Relaxed structures from a DFT study of Mo(C2H4)Br3 adsorbed on Mo(110)

They can include metastable forms and reference structures, such as a clean host or a free molecule. Learned potentials proposed many of the starting structures, and made any amorphous part.

A slab (Br3C2H4Mo65), relaxed in rev-vdW-DF2 with the first 32 atoms held:
74
Lattice="10.9074 0 0 -3.6358 10.2836 0 0 0 22.5" pbc="T T F"
Mo 0 0 6
Mo 2.727 0 6
Mo 5.454 0 6
Mo 8.181 0 6
Mo -0.909 2.571 6
Mo 1.818 2.571 6
Mo 4.545 2.571 6
Mo 7.272 2.571 6
Mo -1.818 5.142 6
Mo 0.909 5.142 6
Mo 3.636 5.142 6
Mo 6.363 5.142 6
Mo -2.727 7.713 6
Mo 0 7.713 6
Mo 2.727 7.713 6
Mo 5.454 7.713 6
Mo 0.909 1.285 8.226
Mo 3.636 1.285 8.226
Mo 6.363 1.285 8.226
Mo 9.089 1.285 8.226
Mo 0 3.856 8.226
Mo 2.727 3.856 8.226
Mo 5.454 3.856 8.226
Mo 8.181 3.856 8.226
Mo -0.909 6.427 8.226
Mo 1.818 6.427 8.226
Mo 4.545 6.427 8.226
Mo 7.272 6.427 8.226
Mo -1.818 8.998 8.226
Mo 0.909 8.998 8.226
Mo 3.636 8.998 8.226
Mo 6.363 8.998 8.226
Mo 7.277 2.59 10.445
Mo 2.75 7.7 10.438
Mo 5.463 0.027 10.45
Mo 8.171 0.017 10.458
Mo -0.903 2.568 10.459
Mo 1.826 2.566 10.477
Mo 4.55 2.587 10.461
Mo 0.91 5.145 10.467
Mo 6.36 5.131 10.463
Mo 9.077 5.134 10.458
Mo 3.632 5.15 10.464
Mo -0.022 7.714 10.482
Mo 5.451 7.707 10.468
Mo 8.173 7.694 10.46
Mo -3.614 10.265 10.48
Mo -0.9 10.279 10.474
Mo 0.985 8.98 12.531
Mo 0.859 1.334 12.646
Mo 6.351 1.329 12.631
Mo 9.116 1.312 12.599
Mo -0.024 3.867 12.589
Mo 2.693 3.868 12.618
Mo 5.479 3.859 12.585
Mo 8.184 3.89 12.614
Mo 4.515 6.445 12.593
Mo 7.333 6.431 12.634
Mo 6.263 9.047 12.6
Mo 3.667 1.245 12.66
Mo -0.868 6.403 12.652
Mo 1.878 6.375 12.67
Mo 3.687 8.98 12.65
Mo -1.868 8.96 12.826
C 7.463 8.161 14.322
H 6.449 8.634 14.586
Mo -0.325 9.683 14.585
H 7.348 7.084 14.668
Br 0.515 7.07 14.919
Br 2.521 10.107 14.873
Br 2.4 1.883 14.969
C -2.387 8.88 15.151
H -2.849 9.736 15.664
H -1.939 8.184 15.882

A slab (Br3C2H4Mo65), relaxed in rev-vdW-DF2 with the first 32 atoms held:
74
Lattice="10.9074 0 0 -3.6358 10.2836 0 0 0 22.5" pbc="T T F"
Mo 0 0 6
Mo 2.727 0 6
Mo 5.454 0 6
Mo 8.181 0 6
Mo -0.909 2.571 6
Mo 1.818 2.571 6
Mo 4.545 2.571 6
Mo 7.272 2.571 6
Mo -1.818 5.142 6
Mo 0.909 5.142 6
Mo 3.636 5.142 6
Mo 6.363 5.142 6
Mo -2.727 7.713 6
Mo 0 7.713 6
Mo 2.727 7.713 6
Mo 5.454 7.713 6
Mo 0.909 1.285 8.226
Mo 3.636 1.285 8.226
Mo 6.363 1.285 8.226
Mo 9.089 1.285 8.226
Mo 0 3.856 8.226
Mo 2.727 3.856 8.226
Mo 5.454 3.856 8.226
Mo 8.181 3.856 8.226
Mo -0.909 6.427 8.226
Mo 1.818 6.427 8.226
Mo 4.545 6.427 8.226
Mo 7.272 6.427 8.226
Mo -1.818 8.998 8.226
Mo 0.909 8.998 8.226
Mo 3.636 8.998 8.226
Mo 6.363 8.998 8.226
Mo 5.479 0.041 10.433
Mo 0.892 5.129 10.448
Mo -0.016 7.704 10.427
Mo 2.748 0.01 10.463
Mo 8.191 0.015 10.45
Mo 1.813 2.57 10.467
Mo 4.547 2.579 10.472
Mo 7.278 2.577 10.481
Mo 10.001 2.558 10.46
Mo 3.635 5.147 10.459
Mo 6.348 5.138 10.454
Mo 9.074 5.112 10.458
Mo -2.712 7.703 10.477
Mo 2.723 7.728 10.468
Mo 5.456 7.711 10.492
Mo -3.622 10.271 10.472
Mo 6.385 1.248 12.607
Mo 0.909 1.276 12.602
Mo 9.096 1.275 12.616
Mo 2.734 3.853 12.594
Mo 5.436 3.883 12.604
Mo 8.167 3.868 12.574
Mo 1.821 6.432 12.6
Mo 4.559 6.381 12.648
Mo 7.297 6.439 12.648
Mo 3.685 8.975 12.644
Mo 6.336 9.044 12.63
Mo 0.92 9.064 12.573
Mo 3.561 1.349 12.668
Mo 0.045 3.845 12.676
Mo -0.887 6.387 12.654
Mo -1.853 8.947 12.732
C 7.658 8.156 14.391
Mo 0.223 7.813 14.514
H 7.452 7.065 14.658
H 6.805 8.743 14.828
Br 4.651 0.301 14.867
Br 3.136 7.301 14.863
C -1.92 8.58 14.982
Br -0.349 5.181 15.055
H -1.945 9.581 15.44
H -1.584 7.84 15.759

A slab (Br3C2H4Mo65), relaxed in rev-vdW-DF2 with the first 32 atoms held:
74
Lattice="10.9074 0 0 -3.6358 10.2836 0 0 0 22.5" pbc="T T F"
Mo 0 0 6
Mo 2.727 0 6
Mo 5.454 0 6
Mo 8.181 0 6
Mo -0.909 2.571 6
Mo 1.818 2.571 6
Mo 4.545 2.571 6
Mo 7.272 2.571 6
Mo -1.818 5.142 6
Mo 0.909 5.142 6
Mo 3.636 5.142 6
Mo 6.363 5.142 6
Mo -2.727 7.713 6
Mo 0 7.713 6
Mo 2.727 7.713 6
Mo 5.454 7.713 6
Mo 0.909 1.285 8.226
Mo 3.636 1.285 8.226
Mo 6.363 1.285 8.226
Mo 9.089 1.285 8.226
Mo 0 3.856 8.226
Mo 2.727 3.856 8.226
Mo 5.454 3.856 8.226
Mo 8.181 3.856 8.226
Mo -0.909 6.427 8.226
Mo 1.818 6.427 8.226
Mo 4.545 6.427 8.226
Mo 7.272 6.427 8.226
Mo -1.818 8.998 8.226
Mo 0.909 8.998 8.226
Mo 3.636 8.998 8.226
Mo 6.363 8.998 8.226
Mo 4.572 2.593 10.439
Mo 6.347 5.156 10.442
Mo 8.171 7.695 10.449
Mo 5.443 0.011 10.477
Mo 8.179 0.004 10.457
Mo -0.904 2.567 10.451
Mo 1.834 2.565 10.466
Mo 7.269 2.575 10.472
Mo 0.913 5.14 10.456
Mo 3.637 5.139 10.461
Mo 9.083 5.142 10.471
Mo -0.029 7.721 10.484
Mo 2.719 7.715 10.46
Mo 5.448 7.714 10.467
Mo -3.612 10.266 10.49
Mo -0.921 10.275 10.455
Mo 3.619 1.296 12.634
Mo 6.428 1.26 12.626
Mo 9.088 1.298 12.619
Mo 8.215 3.839 12.577
Mo -0.009 3.865 12.605
Mo 2.686 3.903 12.589
Mo 5.425 3.891 12.6
Mo -0.883 6.391 12.61
Mo 1.829 6.422 12.608
Mo 4.543 6.435 12.615
Mo 7.246 6.463 12.609
Mo 3.629 8.998 12.614
Mo 6.288 9.04 12.589
Mo 0.859 1.332 12.675
Mo 0.964 8.939 12.674
Mo -1.824 8.982 12.812
C -2.237 7.221 14.336
Mo 2.761 0.066 14.639
H 7.737 6.623 14.625
Br 5.13 2.213 14.749
H -1.381 6.612 14.75
C -2.304 8.573 15.025
Br 0.835 1.609 15.342
Br 1.154 8.942 15.344
H 7.578 8.866 15.298
H -1.683 8.56 15.945

A slab (Br3C2H4Mo65), relaxed in rev-vdW-DF2 with the first 32 atoms held:
74
Lattice="10.9074 0 0 -3.6358 10.2836 0 0 0 22.5" pbc="T T F"
Mo 0 0 6
Mo 2.727 0 6
Mo 5.454 0 6
Mo 8.181 0 6
Mo -0.909 2.571 6
Mo 1.818 2.571 6
Mo 4.545 2.571 6
Mo 7.272 2.571 6
Mo -1.818 5.142 6
Mo 0.909 5.142 6
Mo 3.636 5.142 6
Mo 6.363 5.142 6
Mo -2.727 7.713 6
Mo 0 7.713 6
Mo 2.727 7.713 6
Mo 5.454 7.713 6
Mo 0.909 1.285 8.226
Mo 3.636 1.285 8.226
Mo 6.363 1.285 8.226
Mo 9.089 1.285 8.226
Mo 0 3.856 8.226
Mo 2.727 3.856 8.226
Mo 5.454 3.856 8.226
Mo 8.181 3.856 8.226
Mo -0.909 6.427 8.226
Mo 1.818 6.427 8.226
Mo 4.545 6.427 8.226
Mo 7.272 6.427 8.226
Mo -1.818 8.998 8.226
Mo 0.909 8.998 8.226
Mo 3.636 8.998 8.226
Mo 6.363 8.998 8.226
Mo 8.19 0.016 10.439
Mo 4.566 2.608 10.427
Mo 0.913 5.115 10.446
Mo 3.643 5.162 10.449
Mo 8.16 7.701 10.446
Mo -0.909 10.263 10.446
Mo 5.465 0.004 10.477
Mo -0.896 2.554 10.479
Mo 1.822 2.568 10.474
Mo 7.279 2.572 10.469
Mo 6.36 5.14 10.46
Mo 9.089 5.13 10.464
Mo -0.015 7.713 10.482
Mo 2.726 7.717 10.458
Mo 5.449 7.715 10.481
Mo -3.618 10.258 10.479
Mo 6.44 1.25 12.636
Mo 3.676 1.319 12.554
Mo 9.09 1.293 12.611
Mo 2.705 3.887 12.625
Mo 5.41 3.868 12.603
Mo 8.2 3.857 12.602
Mo -0.847 6.362 12.577
Mo 1.839 6.425 12.629
Mo 4.578 6.388 12.591
Mo 7.331 6.43 12.627
Mo 6.291 9.031 12.616
Mo 0.968 1.261 12.706
Mo -0.071 3.886 12.652
Mo 0.892 8.968 12.698
Mo 3.636 8.99 12.65
Mo -1.861 8.97 12.771
C 7.549 8.115 14.343
Mo -0.603 10.239 14.479
H 7.392 7.036 14.669
H 6.611 8.658 14.689
Br 1.208 3.085 14.787
Br 2.29 8.01 14.79
Br 5.097 1.916 14.883
C -2.152 8.701 15.066
H -1.564 7.928 15.589
H -2.495 9.48 15.783

A slab (Br3C2H4Mo65), relaxed in rev-vdW-DF2 with the first 32 atoms held:
74
Lattice="10.9074 0 0 -3.6358 10.2836 0 0 0 22.5" pbc="T T F"
Mo 0 0 6
Mo 2.727 0 6
Mo 5.454 0 6
Mo 8.181 0 6
Mo -0.909 2.571 6
Mo 1.818 2.571 6
Mo 4.545 2.571 6
Mo 7.272 2.571 6
Mo -1.818 5.142 6
Mo 0.909 5.142 6
Mo 3.636 5.142 6
Mo 6.363 5.142 6
Mo -2.727 7.713 6
Mo 0 7.713 6
Mo 2.727 7.713 6
Mo 5.454 7.713 6
Mo 0.909 1.285 8.226
Mo 3.636 1.285 8.226
Mo 6.363 1.285 8.226
Mo 9.089 1.285 8.226
Mo 0 3.856 8.226
Mo 2.727 3.856 8.226
Mo 5.454 3.856 8.226
Mo 8.181 3.856 8.226
Mo -0.909 6.427 8.226
Mo 1.818 6.427 8.226
Mo 4.545 6.427 8.226
Mo 7.272 6.427 8.226
Mo -1.818 8.998 8.226
Mo 0.909 8.998 8.226
Mo 3.636 8.998 8.226
Mo 6.363 8.998 8.226
Mo 9.993 2.555 10.441
Mo 2.75 7.745 10.438
Mo 5.444 0.009 10.479
Mo 8.199 0.007 10.462
Mo 1.81 2.556 10.455
Mo 4.53 2.554 10.455
Mo 7.274 2.567 10.452
Mo -1.808 5.144 10.48
Mo 0.911 5.11 10.473
Mo 6.358 5.149 10.46
Mo 3.636 5.176 10.469
Mo -2.708 7.712 10.456
Mo -0.005 7.721 10.466
Mo 5.475 7.714 10.473
Mo -0.911 10.273 10.452
Mo 7.269 10.277 10.476
Mo 0.89 1.291 12.564
Mo 6.374 1.31 12.598
Mo 9.093 1.269 12.611
Mo 5.534 3.832 12.581
Mo 8.233 3.797 12.566
Mo 1.825 6.511 12.572
Mo -1.816 8.951 12.617
Mo 3.666 8.97 12.613
Mo 6.331 8.971 12.608
Mo 3.676 1.286 12.697
Mo -0.002 3.844 12.669
Mo 2.716 3.842 12.655
Mo -1.002 6.435 12.676
Mo 7.253 6.384 12.657
Mo 0.806 9.09 12.653
Mo 4.573 6.34 12.752
C 5.763 5.444 14.415
H 5.843 4.331 14.634
Mo 2.401 5.354 14.573
H 6.723 5.885 14.805
Br 2.042 8.196 14.801
Br 2.994 2.596 15.042
Br -0.275 5.054 15.068
C 4.524 6.011 15.071
H 4.668 7.023 15.475
H 4.188 5.347 15.913
